Relaxed point defects in Mg4SnGe11Se24 (P2)

Each is one defect in a periodic cell, named by the atoms that it adds and removes. Nearby atoms may have rearranged, and its site needn't be the most stable one. Unless it was free, the lattice is the bulk crystal's, which may come from another functional.

One Mg vacancy (Ge22Mg7Se48Sn2, charge -2), relaxed in r2SCAN+rVV10:
79
Lattice="12.972 0 -0.8377 1.7329 11.2684 -6.8819 -1.7329 11.2684 6.8819" pbc="T T T"
Se 13.155 12.225 -6.891
Se 9.397 11.905 -5.741
Se 6.166 10.586 -5.401
Se 9.501 8.058 -4.843
Se 3.004 13.695 -4.362
Se 2.396 10.283 -4.274
Ge 10.022 10.2 -4.158
Ge 11.095 15.842 -4.013
Mg 7.355 6.958 -3.86
Ge 7.351 14.026 -3.864
Ge 3.613 15.85 -3.71
Ge 4.688 10.196 -3.567
Se 12.314 10.285 -3.452
Ge 0.867 8.324 -3.447
Mg 0.87 12.46 -3.441
Se 11.705 13.69 -3.358
Se 5.864 16.005 -3.065
Se 5.86 4.68 -3.03
Se 5.207 8.054 -2.877
Se 11.753 6.234 -2.361
Se 8.547 10.59 -2.322
Se 11.762 17.476 -2.343
Se 5.312 11.9 -1.983
Se 2.054 16.322 -1.954
Se 2.06 5.072 -1.949
Se 8.6 3.181 -1.374
Se 8.63 14.45 -1.375
Se 8.028 17.834 -1.396
Se 7.99 6.633 -1.209
Se 2.127 8.828 -0.967
Se 2.124 20.095 -0.974
Sn 12.97 14.466 -0.858
Se 1.556 12.224 -0.829
Mg 12.967 21.323 -0.845
Ge 9.146 1.008 -0.69
Ge 9.157 12.275 -0.718
Ge 6.506 19.805 -0.724
Ge 10.214 17.948 -0.55
Ge 10.264 6.669 -0.536
Mg 6.483 15.699 -0.473
Mg 6.494 4.431 -0.372
Ge 2.763 6.685 -0.289
Ge 2.713 17.942 -0.304
Ge 3.822 1.001 -0.123
Ge 6.472 8.538 -0.108
Ge 3.833 12.272 -0.15
Sn 0.008 3.197 0.019
Mg 0.009 10.055 0
Se 11.425 12.221 -0.012
Se 10.854 8.824 0.13
Se 10.851 20.093 0.122
Se 4.986 17.903 0.371
Se 4.348 3.178 0.532
Se 4.378 14.447 0.531
Se 4.949 6.567 0.558
Se 10.924 5.051 1.116
Se 7.652 11.877 1.091
Se 10.92 16.337 1.11
Se 1.211 6.212 1.501
Se 4.413 10.633 1.501
Se 1.22 17.507 1.52
Se 7.112 4.73 2.22
Se 7.633 8.055 2.171
Se 7.118 15.947 2.185
Se 1.299 13.694 2.529
Se 0.659 10.294 2.615
Ge 8.305 10.194 2.685
Ge 9.392 15.853 2.871
Ge 5.621 13.957 3.016
Ge 1.852 15.859 3.169
Ge -0.864 8.329 3.436
Ge 2.938 10.19 3.355
Se 10.585 10.294 3.422
Mg -0.863 12.483 3.44
Se 9.945 13.689 3.515
Se 3.607 8.053 3.877
Se 6.832 10.637 4.54
Se 3.589 11.874 4.948
Se -0.179 12.219 6.055

One Sn vacancy (Ge22Mg8Se48Sn, charge -2), relaxed in r2SCAN+rVV10:
79
Lattice="12.972 0 -0.8377 1.7329 11.2684 -6.8819 -1.7329 11.2684 6.8819" pbc="T T T"
Se 13.176 12.3 -6.97
Se 9.357 11.858 -5.772
Se 6.206 10.614 -5.367
Se 9.473 8.074 -4.838
Se 3.003 13.745 -4.457
Mg 13.837 12.584 -4.398
Ge 13.811 8.36 -4.3
Se 2.384 10.319 -4.262
Ge 10.02 10.234 -4.142
Ge 11.166 15.893 -4.063
Mg 7.362 6.861 -3.856
Ge 7.323 13.92 -3.914
Ge 3.548 15.824 -3.743
Ge 4.671 10.207 -3.59
Se 12.31 10.338 -3.468
Se 11.695 13.73 -3.373
Se 5.846 15.917 -3.053
Se 5.847 4.659 -3.035
Se 5.227 8.05 -2.885
Se 11.755 6.315 -2.431
Se 11.764 17.557 -2.408
Se 8.566 10.595 -2.287
Se 5.34 11.831 -1.943
Se 2.066 16.318 -1.913
Se 2.054 4.959 -1.841
Se 8.565 3.098 -1.384
Se 8.621 14.427 -1.374
Se 8.023 6.587 -1.238
Se 8.008 17.86 -1.235
Se 2.103 8.824 -0.986
Se 1.539 12.238 -0.877
Se 2.13 20.147 -0.936
Ge 9.206 0.938 -0.659
Ge 9.178 12.28 -0.664
Ge 10.325 6.668 -0.564
Ge 10.297 17.974 -0.553
Mg 6.489 4.355 -0.421
Ge 6.49 8.552 -0.419
Mg 6.488 15.617 -0.422
Ge 6.49 19.849 -0.419
Ge 2.652 6.671 -0.275
Ge 2.68 17.977 -0.289
Ge 3.773 0.936 -0.18
Ge 3.801 12.276 -0.178
Mg 0.001 10.084 -0.001
Se 11.438 12.24 0.04
Sn 0.003 14.476 -0.001
Mg 0.001 21.456 -0.002
Se 10.874 8.822 0.145
Se 10.847 20.144 0.093
Se 4.954 6.59 0.399
Se 4.968 17.863 0.396
Se 4.412 3.098 0.541
Se 4.358 14.423 0.531
Se 10.924 4.951 0.996
Se 7.634 11.832 1.098
Se 10.912 16.317 1.072
Se 4.413 10.592 1.446
Se 1.221 6.322 1.591
Se 1.211 17.56 1.565
Se 7.749 8.051 2.047
Se 7.131 4.656 2.191
Se 7.13 15.917 2.208
Se 1.282 13.733 2.537
Se 0.666 10.335 2.628
Ge 8.305 10.21 2.746
Ge 9.428 15.819 2.9
Mg 5.615 6.86 3.017
Ge 5.655 13.921 3.071
Ge 1.812 15.898 3.22
Ge 2.957 10.23 3.3
Se 10.591 10.322 3.42
Ge -0.836 8.361 3.464
Mg -0.857 12.585 3.562
Se 9.969 13.737 3.608
Se 3.504 8.072 4.001
Se 6.773 10.617 4.525
Se 3.618 11.854 4.931
Se -0.198 12.296 6.133

One Sn vacancy (Ge22Mg8Se48Sn, charge -1, atomic moments summing to 0.6 μB), relaxed in r2SCAN+rVV10:
79
Lattice="12.972 0 -0.8377 1.7329 11.2684 -6.8819 -1.7329 11.2684 6.8819" pbc="T T T"
Se 9.358 11.861 -5.76
Se 6.2 10.596 -5.382
Se 9.474 8.069 -4.835
Mg 13.832 12.588 -4.42
Se 3.037 13.732 -4.447
Ge 13.811 8.364 -4.298
Se 2.381 10.322 -4.266
Ge 10.015 10.226 -4.133
Ge 11.166 15.892 -4.07
Mg 7.355 6.869 -3.859
Ge 7.328 13.93 -3.919
Ge 3.557 15.843 -3.744
Ge 4.673 10.214 -3.592
Se 12.31 10.341 -3.474
Se 11.699 13.729 -3.38
Se 5.85 15.921 -3.053
Se 5.846 4.666 -3.033
Se 5.218 8.06 -2.872
Se 11.765 6.299 -2.412
Se 11.762 17.552 -2.409
Se 8.563 10.586 -2.272
Se 5.332 11.869 -1.971
Se 2.056 16.306 -1.92
Se 2.053 4.953 -1.833
Se 8.562 3.099 -1.391
Se 8.629 14.428 -1.376
Se 8.021 6.591 -1.241
Se 8.007 17.852 -1.234
Se 2.098 8.824 -0.987
Se 1.545 12.243 -0.891
Se 2.132 20.134 -0.945
Ge 9.192 0.939 -0.66
Se 1.526 1.037 -0.705
Ge 9.175 12.282 -0.66
Ge 10.319 6.668 -0.558
Ge 10.293 17.961 -0.554
Mg 6.488 4.363 -0.421
Ge 6.49 8.555 -0.419
Mg 6.488 15.605 -0.423
Ge 6.49 19.844 -0.419
Ge 2.658 6.673 -0.279
Ge 2.684 17.965 -0.29
Ge 3.784 0.936 -0.181
Ge 3.804 12.28 -0.18
Se 11.451 1.041 -0.136
Mg 0.003 10.1 -0.002
Sn 0.004 14.458 -0.001
Mg 0.002 21.425 -0.003
Se 10.881 8.82 0.147
Se 11.434 12.244 0.053
Se 10.847 20.13 0.103
Se 4.957 6.594 0.402
Se 4.97 17.855 0.394
Se 4.414 3.098 0.547
Se 4.349 14.428 0.532
Se 10.926 4.945 0.991
Se 7.644 11.873 1.13
Se 10.92 16.302 1.079
Se 4.417 10.584 1.431
Se 1.212 6.307 1.574
Se 1.214 17.558 1.566
Se 7.758 8.059 2.034
Se 7.131 4.663 2.191
Se 7.125 15.919 2.208
Se 1.278 13.733 2.543
Se 0.669 10.339 2.632
Ge 8.302 10.215 2.75
Ge 9.417 15.841 2.902
Mg 5.621 6.868 3.02
Ge 5.645 13.929 3.075
Ge 1.811 15.898 3.226
Ge 2.964 10.224 3.292
Se 10.593 10.323 3.424
Ge -0.832 8.366 3.461
Mg -0.85 12.585 3.583
Se 9.932 13.723 3.599
Se 3.503 8.068 3.998
Se 6.775 10.599 4.541
Se 3.619 11.859 4.92

One Ge vacancy (Ge21Mg8Se48Sn2, charge +2), relaxed in r2SCAN+rVV10:
79
Lattice="12.972 0 -0.8377 1.7329 11.2684 -6.8819 -1.7329 11.2684 6.8819" pbc="T T T"
Se 13.178 12.256 -6.94
Se 6.196 10.516 -5.705
Se 9.378 11.916 -5.732
Se 9.482 8.101 -4.764
Se 2.358 10.246 -4.357
Se 3.197 13.667 -4.308
Ge 13.805 8.291 -4.25
Ge 9.994 10.274 -4.08
Ge 11.184 15.872 -4.016
Ge 4.692 10.373 -3.898
Ge 7.348 13.831 -3.887
Mg 7.273 7.06 -3.812
Ge 3.691 15.969 -3.6
Mg 0.878 12.383 -3.47
Se 12.298 10.306 -3.403
Se 11.754 13.694 -3.378
Se 5.82 4.782 -3.018
Se 5.958 15.914 -2.98
Se 5.285 8.446 -2.763
Se 4.794 12.587 -2.833
Se 11.808 6.26 -2.351
Se 11.873 17.535 -2.398
Se 8.433 10.696 -2.286
Se 2.037 5.085 -1.866
Se 2.25 16.086 -1.706
Se 8.544 3.152 -1.397
Se 8.604 14.413 -1.388
Se 8.104 17.996 -1.274
Se 8.007 6.638 -1.22
Sn 12.978 3.201 -1.074
Se 2.055 8.82 -0.98
Se 2.091 20.029 -1.023
Mg 12.95 21.272 -0.869
Se 1.621 12.216 -0.776
Sn 12.958 14.414 -0.834
Ge 9.16 0.965 -0.655
Ge 9.128 12.283 -0.613
Ge 10.38 17.986 -0.583
Ge 10.291 6.705 -0.542
Mg 6.452 4.469 -0.363
Mg 6.797 15.95 -0.351
Ge 3.873 1.047 -0.286
Ge 6.725 8.68 -0.27
Ge 6.521 19.885 -0.343
Ge 2.703 6.72 -0.225
Ge 2.693 17.937 -0.23
Mg -0.001 10.075 0.049
Se 11.412 12.216 0.023
Se 10.814 8.865 0.116
Se 10.826 20.137 0.134
Se 4.996 6.683 0.399
Se 3.739 12.393 0.402
Se 4.979 17.851 0.472
Se 4.367 3.16 0.574
Se 10.906 4.988 1.015
Se 10.913 16.302 1.049
Se 7.6 11.908 1.184
Se 4.249 10.37 1.374
Se 1.216 6.249 1.621
Se 1.237 17.637 1.637
Se 7.817 8.054 2.113
Se 7.179 4.67 2.22
Se 7.083 15.97 2.268
Ge 12.04 8.323 2.596
Se 1.278 13.768 2.55
Se 0.65 10.276 2.666
Ge 8.298 10.241 2.774
Ge 9.39 15.962 2.836
Mg 5.643 6.864 3.004
Ge 1.8 15.912 3.213
Ge 5.61 13.969 3.311
Ge 2.939 10.165 3.356
Se 10.581 10.328 3.431
Mg -0.843 12.493 3.441
Se 9.966 13.781 3.523
Se 3.524 8.037 4.084
Se 6.756 10.649 4.553
Se 3.647 11.953 4.799
Se -0.16 12.195 6.03

One Ge vacancy (Ge21Mg8Se48Sn2, charge +4), relaxed in r2SCAN+rVV10:
79
Lattice="12.972 0 -0.8377 1.7329 11.2684 -6.8819 -1.7329 11.2684 6.8819" pbc="T T T"
Se 13.149 12.17 -6.988
Se 6.18 10.396 -5.52
Se 9.876 12.255 -5.074
Se 9.422 8.161 -4.971
Se 2.872 13.65 -4.456
Se 2.447 10.173 -4.283
Mg 13.714 12.13 -4.262
Ge 7.417 14.632 -3.987
Mg 7.417 6.875 -3.871
Ge 10.096 10.045 -3.853
Se 11.46 13.477 -3.9
Ge 3.49 15.821 -3.771
Ge 4.744 10.211 -3.592
Ge 1.001 8.2 -3.332
Se 12.365 10.011 -3.172
Se 5.878 4.7 -3.029
Se 5.727 16.105 -2.991
Se 5.257 8.042 -2.908
Se 11.695 17.467 -2.658
Se 11.78 6.576 -2.494
Se 5.315 12.037 -2.149
Se 2.189 4.948 -1.972
Se 8.594 10.301 -2.006
Se 1.945 16.215 -2.027
Se 8.501 14.241 -1.69
Se 8.509 3.091 -1.457
Se 1.89 19.876 -1.417
Se 8.03 17.93 -1.289
Se 8.095 6.632 -1.205
Se 2.198 8.824 -0.944
Se 1.575 12.205 -0.885
Ge 10.376 18.134 -0.703
Ge 6.362 19.895 -0.705
Ge 9.096 1.017 -0.615
Ge 9.135 12.162 -0.621
Ge 10.396 6.446 -0.525
Ge 6.442 8.585 -0.472
Sn 12.622 3.311 -0.443
Ge 2.773 6.635 -0.406
Mg 6.573 15.714 -0.401
Ge 2.648 17.826 -0.405
Mg 6.594 4.488 -0.303
Ge 3.874 12.362 -0.257
Ge 3.815 0.833 -0.153
Sn 0.002 14.317 0.047
Mg 0.1 21.329 0.032
Se 11.397 12.167 0.104
Mg 0.174 10.064 0.248
Se 10.915 20.167 0.216
Se 4.919 17.938 0.288
Se 4.982 6.577 0.407
Se 4.384 14.535 0.442
Se 11.101 8.374 0.733
Se 4.525 2.97 0.755
Se 10.693 4.554 0.841
Se 10.801 16.231 0.808
Se 1.09 5.871 1.189
Se 4.517 10.735 1.389
Se 7.767 12.247 1.351
Se 1.175 17.611 1.441
Se 7.71 8.258 2.006
Se 7.334 4.838 2.226
Se 7.16 15.937 2.203
Se 1.35 13.823 2.376
Se 0.709 10.459 2.726
Ge 8.106 10.377 2.832
Ge 9.462 16.128 2.811
Mg 5.669 6.973 2.986
Ge 5.514 13.948 2.96
Ge 1.91 16.004 3.055
Ge 11.153 8.057 3.228
Ge 2.987 10.435 3.195
Se 10.42 10.355 3.525
Mg -0.66 12.597 3.547
Se 3.466 8.206 3.818
Se 10.219 14.101 3.829
Se 6.667 10.565 4.726
Se 3.635 12.016 4.931
Se -0.181 12.267 6.138

One Ge vacancy (Ge21Mg8Se48Sn2, charge -2), relaxed in r2SCAN+rVV10:
79
Lattice="12.972 0 -0.8377 1.7329 11.2684 -6.8819 -1.7329 11.2684 6.8819" pbc="T T T"
Se 13.161 12.241 -6.893
Se 9.374 11.926 -5.72
Se 6.153 10.567 -5.457
Se 9.462 8.082 -4.845
Ge 13.837 8.366 -4.282
Se 2.407 10.321 -4.267
Se 2.974 13.791 -4.339
Ge 9.994 10.242 -4.128
Ge 11.097 15.952 -4.063
Mg 7.353 6.869 -3.861
Ge 3.608 15.956 -3.661
Ge 4.711 10.236 -3.597
Se 12.299 10.323 -3.458
Mg 0.867 12.528 -3.441
Se 11.733 13.789 -3.379
Se 5.843 15.864 -3.114
Se 5.867 4.647 -2.99
Se 5.243 8.079 -2.874
Se 11.739 6.288 -2.425
Se 11.79 17.551 -2.357
Se 8.554 10.57 -2.267
Se 2.04 5.116 -1.951
Se 5.328 11.919 -2.003
Se 2.015 16.348 -1.915
Se 8.611 3.139 -1.383
Se 8.642 14.42 -1.388
Se 8.016 6.565 -1.233
Se 7.99 17.838 -1.232
Se 2.128 8.864 -0.974
Se 2.11 20.112 -0.972
Sn 12.921 14.487 -0.865
Se 1.546 12.239 -0.828
Ge 9.145 0.978 -0.657
Ge 9.146 12.317 -0.683
Ge 10.299 6.692 -0.562
Mg 6.466 15.544 -0.553
Ge 10.268 17.983 -0.566
Ge 6.517 8.544 -0.391
Ge 6.457 19.813 -0.447
Mg 6.506 4.277 -0.293
Ge 2.705 6.717 -0.273
Ge 2.675 17.963 -0.28
Ge 3.829 1.046 -0.157
Ge 3.828 12.242 -0.182
Sn 0.053 3.218 0.027
Mg 0.002 10.086 -0.007
Se 11.432 12.225 -0.007
Mg -0.001 21.354 0.001
Se 10.863 8.842 0.127
Se 10.845 20.132 0.131
Se 4.983 6.571 0.393
Se 4.958 17.836 0.394
Se 4.364 14.405 0.54
Se 4.338 3.144 0.554
Se 10.959 5.077 1.074
Se 7.647 11.857 1.131
Se 10.936 16.385 1.113
Se 1.181 6.287 1.515
Se 4.438 10.583 1.462
Se 1.233 17.561 1.583
Se 7.748 8.024 2.08
Se 7.106 15.915 2.145
Se 7.129 4.595 2.268
Se 1.288 13.72 2.538
Ge 12.105 8.333 2.599
Se 0.669 10.3 2.617
Ge 8.278 10.198 2.738
Ge 9.378 15.862 2.842
Mg 5.621 6.726 3.021
Ge 5.621 13.923 3.018
Ge 1.862 15.867 3.198
Ge 2.962 10.194 3.303
Se 10.571 10.302 3.421
Mg -0.865 12.502 3.44
Se 9.95 13.715 3.503
Se 3.492 8.021 3.964
Se 6.804 10.587 4.581
Se 3.591 11.857 4.908
Se -0.191 12.223 6.051

One Ge vacancy (Ge21Mg8Se48Sn2, charge -4), loosely relaxed in r2SCAN+rVV10:
79
Lattice="12.972 0 -0.8377 1.7329 11.2684 -6.8819 -1.7329 11.2684 6.8819" pbc="T T T"
Se 13.168 12.273 -6.911
Se 9.384 11.868 -5.733
Se 6.163 10.608 -5.405
Se 9.443 8.081 -4.855
Se 2.949 13.768 -4.406
Se 2.395 10.285 -4.253
Ge 13.785 8.302 -4.248
Ge 10.023 10.211 -4.104
Ge 7.414 14.025 -4.117
Mg 7.37 6.854 -3.823
Se 11.869 13.873 -3.696
Ge 3.552 15.884 -3.657
Ge 4.692 10.229 -3.574
Se 12.307 10.235 -3.398
Mg 0.881 12.426 -3.346
Se 5.873 4.664 -2.98
Se 5.812 15.879 -3.02
Se 5.252 8.079 -2.867
Se 11.751 6.372 -2.509
Se 11.683 17.44 -2.39
Se 8.538 10.571 -2.284
Se 5.33 11.896 -1.977
Se 1.98 16.444 -1.951
Se 2.076 5.016 -1.913
Se 8.557 3.104 -1.409
Se 8.647 14.384 -1.392
Sn 12.664 14.826 -1.448
Se 8.075 6.597 -1.229
Se 8.05 17.863 -1.213
Se 2.084 8.861 -0.939
Se 2.14 20.143 -0.913
Mg 12.951 10.159 -0.773
Se 1.56 12.24 -0.773
Mg 12.962 21.375 -0.831
Ge 9.167 0.97 -0.655
Ge 9.184 12.251 -0.65
Ge 10.412 18.03 -0.584
Sn 12.61 3.629 -0.499
Ge 10.417 6.576 -0.511
Ge 6.488 19.799 -0.494
Ge 6.56 8.532 -0.372
Mg 6.554 15.58 -0.422
Mg 6.58 4.436 -0.25
Ge 2.695 6.697 -0.324
Ge 3.747 0.947 -0.205
Ge 3.808 12.232 -0.166
Ge 2.678 17.991 -0.224
Se 11.432 12.289 -0.013
Se 10.894 8.783 0.151
Se 10.808 20.2 0.2
Se 4.377 3.112 0.436
Se 4.957 6.6 0.407
Se 4.972 17.846 0.405
Se 4.386 14.41 0.488
Se 10.657 4.902 1.066
Se 7.612 11.817 1.107
Se 10.938 16.34 1.063
Se 1.207 6.258 1.53
Se 4.455 10.592 1.496
Se 1.254 17.56 1.627
Se 7.786 8.002 2.078
Se 7.236 4.572 2.241
Se 7.127 15.92 2.206
Se 1.333 13.679 2.55
Ge 12.015 8.307 2.642
Ge 8.271 10.184 2.738
Se 0.654 10.286 2.66
Ge 9.443 15.883 2.832
Mg 5.731 6.614 3.019
Ge 5.61 13.933 3.064
Ge 1.862 15.806 3.187
Ge 2.949 10.168 3.298
Se 10.555 10.325 3.428
Mg -0.844 12.6 3.46
Se 9.933 13.741 3.519
Se 3.552 8 3.929
Se 6.799 10.581 4.58
Se 3.614 11.773 4.957
Se -0.233 12.245 6.076

One Ge vacancy (Ge21Mg8Se48Sn2, charge +3, atomic moments summing to 0.7 μB), relaxed in r2SCAN+rVV10:
79
Lattice="12.972 0 -0.8377 1.7329 11.2684 -6.8819 -1.7329 11.2684 6.8819" pbc="T T T"
Se 13.18 12.26 -6.94
Se 6.199 10.503 -5.711
Se 9.383 11.938 -5.704
Se 9.481 8.108 -4.783
Ge 13.782 8.291 -4.258
Se 2.351 10.244 -4.341
Mg 13.812 12.38 -4.322
Se 3.2 13.646 -4.256
Ge 9.981 10.273 -4.073
Ge 11.186 15.875 -4.033
Ge 4.685 10.355 -3.907
Ge 7.369 13.858 -3.893
Mg 7.281 7.062 -3.814
Ge 3.693 15.97 -3.591
Se 12.289 10.298 -3.4
Se 11.747 13.708 -3.347
Se 5.834 4.786 -3.021
Se 5.961 15.923 -2.98
Se 5.285 8.44 -2.758
Se 4.837 12.581 -2.836
Se 11.81 6.268 -2.362
Se 11.875 17.529 -2.401
Se 8.429 10.672 -2.266
Se 2.039 5.084 -1.866
Se 2.251 16.085 -1.696
Se 8.552 3.151 -1.396
Se 8.606 14.413 -1.394
Se 8.103 17.995 -1.278
Se 8.015 6.639 -1.221
Sn 12.99 3.204 -1.077
Se 2.06 8.81 -0.982
Se 2.091 20.036 -1.022
Mg 12.947 21.279 -0.857
Se 1.578 12.221 -0.775
Sn 12.929 14.426 -0.817
Ge 9.157 0.966 -0.645
Ge 9.119 12.281 -0.611
Ge 10.376 17.979 -0.589
Ge 10.298 6.697 -0.547
Mg 6.452 4.465 -0.376
Mg 6.786 15.948 -0.353
Ge 6.518 19.886 -0.358
Ge 3.872 1.044 -0.283
Ge 6.733 8.671 -0.269
Ge 2.713 6.709 -0.214
Ge 2.697 17.943 -0.225
Mg -0.01 10.052 0.047
Se 11.405 12.221 0.021
Se 10.818 8.854 0.142
Se 10.829 20.125 0.152
Se 3.711 12.387 0.309
Se 5.005 6.678 0.403
Se 4.985 17.863 0.466
Se 4.371 3.157 0.581
Se 10.92 4.979 1.009
Se 10.934 16.296 1.039
Se 7.598 11.91 1.195
Se 4.231 10.394 1.357
Se 1.216 6.241 1.624
Se 1.237 17.634 1.639
Se 7.825 8.06 2.108
Se 7.179 4.672 2.211
Se 7.09 15.972 2.267
Se 1.298 13.777 2.53
Ge 12.021 8.325 2.599
Se 0.632 10.278 2.658
Ge 8.295 10.247 2.791
Ge 9.397 15.961 2.826
Mg 5.651 6.871 3.003
Ge 1.815 15.921 3.223
Ge 5.63 13.973 3.307
Ge 2.909 10.177 3.351
Se 10.579 10.332 3.443
Mg -0.832 12.497 3.438
Se 9.976 13.786 3.518
Se 3.53 8.055 4.062
Se 6.756 10.629 4.578
Se 3.647 11.943 4.802
Se -0.156 12.2 6.028

One Ge vacancy (Ge21Mg8Se48Sn2, charge -1, atomic moments summing to 0.7 μB), relaxed in r2SCAN+rVV10:
79
Lattice="12.972 0 -0.8377 1.7329 11.2684 -6.8819 -1.7329 11.2684 6.8819" pbc="T T T"
Se 13.159 12.236 -6.889
Se 9.377 11.944 -5.702
Se 6.159 10.576 -5.443
Se 9.462 8.08 -4.849
Se 8.85 15.849 -4.577
Se 2.969 13.792 -4.359
Se 2.404 10.312 -4.269
Ge 10.001 10.239 -4.136
Ge 11.099 15.951 -4.062
Mg 7.353 6.864 -3.86
Ge 3.607 15.955 -3.661
Ge 4.705 10.234 -3.591
Se 12.302 10.314 -3.456
Ge 0.866 8.361 -3.445
Mg 0.867 12.518 -3.442
Se 11.736 13.789 -3.362
Se 5.856 15.849 -3.149
Se 5.866 4.647 -2.983
Se 5.242 8.077 -2.872
Se 11.745 6.291 -2.42
Se 11.792 17.543 -2.355
Se 8.548 10.58 -2.283
Se 5.325 11.939 -2.022
Se 2.049 5.076 -1.924
Se 2.007 16.358 -1.923
Se 8.612 3.142 -1.375
Se 8.657 14.42 -1.377
Se 8.015 6.562 -1.226
Se 7.988 17.833 -1.235
Se 2.131 8.857 -0.985
Se 2.116 20.122 -0.971
Sn 12.937 14.467 -0.862
Se 1.548 12.234 -0.832
Mg 12.968 21.35 -0.84
Ge 9.15 12.293 -0.686
Ge 9.142 0.979 -0.649
Ge 10.298 6.701 -0.558
Mg 6.454 15.548 -0.568
Ge 10.268 17.978 -0.567
Ge 6.452 19.808 -0.459
Ge 6.521 8.54 -0.379
Mg 6.517 4.279 -0.276
Ge 2.707 6.712 -0.274
Ge 2.674 17.972 -0.281
Ge 3.827 1.024 -0.156
Ge 3.832 12.243 -0.191
Sn 0.038 3.199 0.022
Mg 0.005 10.081 -0.004
Se 11.431 12.229 -0.007
Se 10.856 8.853 0.126
Se 10.843 20.124 0.142
Se 4.986 6.566 0.396
Se 4.958 17.832 0.387
Se 4.322 3.146 0.543
Se 4.362 14.407 0.532
Se 10.968 5.089 1.083
Se 7.645 11.882 1.14
Se 10.927 16.345 1.085
Se 1.179 6.278 1.514
Se 4.434 10.579 1.45
Se 1.225 17.564 1.579
Se 7.755 8.029 2.086
Se 7.108 15.915 2.139
Se 1.293 13.727 2.53
Ge 12.105 8.344 2.599
Se 0.669 10.312 2.615
Ge 8.28 10.207 2.741
Ge 9.377 15.873 2.842
Mg 5.621 6.748 3.022
Ge 5.62 13.934 3.018
Ge 1.863 15.878 3.197
Ge 2.959 10.202 3.299
Se 10.571 10.314 3.423
Mg -0.865 12.51 3.441
Se 9.947 13.724 3.514
Se 3.484 8.025 3.957
Se 6.807 10.584 4.591
Se 3.595 11.879 4.899
Se -0.19 12.228 6.051

One Ge vacancy (Ge21Mg8Se48Sn2, charge -3, atomic moments summing to 0.7 μB), loosely relaxed in r2SCAN+rVV10:
79
Lattice="12.972 0 -0.8377 1.7329 11.2684 -6.8819 -1.7329 11.2684 6.8819" pbc="T T T"
Se 13.173 12.238 -6.904
Se 9.368 11.87 -5.741
Se 6.162 10.599 -5.409
Se 9.467 8.065 -4.832
Se 3.006 13.749 -4.404
Ge 13.786 8.365 -4.257
Se 2.408 10.286 -4.268
Ge 9.995 10.214 -4.109
Ge 7.42 14.037 -4.129
Se 11.952 14.061 -3.857
Mg 7.368 6.856 -3.821
Ge 3.551 15.889 -3.663
Ge 4.703 10.214 -3.566
Se 12.282 10.323 -3.406
Mg 0.939 12.445 -3.368
Se 5.866 4.652 -2.988
Se 5.811 15.88 -3.014
Se 5.251 8.065 -2.855
Se 11.724 6.281 -2.434
Se 11.629 17.481 -2.402
Se 8.511 10.54 -2.283
Se 5.32 11.892 -1.97
Se 2.066 5.031 -1.913
Se 2.026 16.396 -1.882
Se 8.603 3.133 -1.383
Se 8.69 14.374 -1.399
Sn 12.544 15.003 -1.448
Se 8.053 6.562 -1.199
Se 8.043 17.865 -1.206
Se 2.086 8.866 -0.939
Se 2.152 20.153 -0.918
Mg 12.962 21.372 -0.852
Mg 12.933 10.105 -0.791
Se 1.532 12.24 -0.777
Ge 9.164 0.987 -0.657
Ge 9.163 12.221 -0.658
Sn 12.715 3.469 -0.581
Ge 10.357 6.489 -0.46
Ge 10.376 18.042 -0.548
Ge 6.49 19.806 -0.469
Mg 6.578 15.563 -0.437
Mg 6.569 4.404 -0.26
Ge 2.686 6.706 -0.311
Ge 6.55 8.52 -0.317
Ge 3.75 0.953 -0.195
Ge 3.782 12.227 -0.178
Ge 2.691 18.008 -0.203
Se 11.424 12.245 -0.083
Se 10.884 8.701 0.168
Se 10.806 20.215 0.189
Se 4.364 3.121 0.447
Se 4.946 6.583 0.418
Se 4.981 17.85 0.417
Se 4.416 14.391 0.51
Se 7.604 11.808 1.113
Se 10.945 16.386 1.119
Se 10.865 4.851 1.22
Se 1.188 6.257 1.536
Se 4.435 10.596 1.489
Se 1.24 17.58 1.628
Se 7.771 8.003 2.103
Se 7.236 4.597 2.229
Se 7.125 15.917 2.192
Se 1.274 13.75 2.43
Se 0.645 10.288 2.643
Ge 12.068 8.311 2.655
Ge 8.272 10.187 2.753
Ge 9.422 15.845 2.855
Mg 5.707 6.622 3.024
Ge 5.594 13.933 3.007
Ge 1.852 15.824 3.188
Ge 2.94 10.18 3.299
Se 10.566 10.315 3.414
Mg -0.829 12.586 3.404
Se 9.947 13.696 3.503
Se 3.547 8.019 3.954
Se 6.793 10.593 4.587
Se 3.582 11.824 4.927
Se -0.233 12.262 6.055
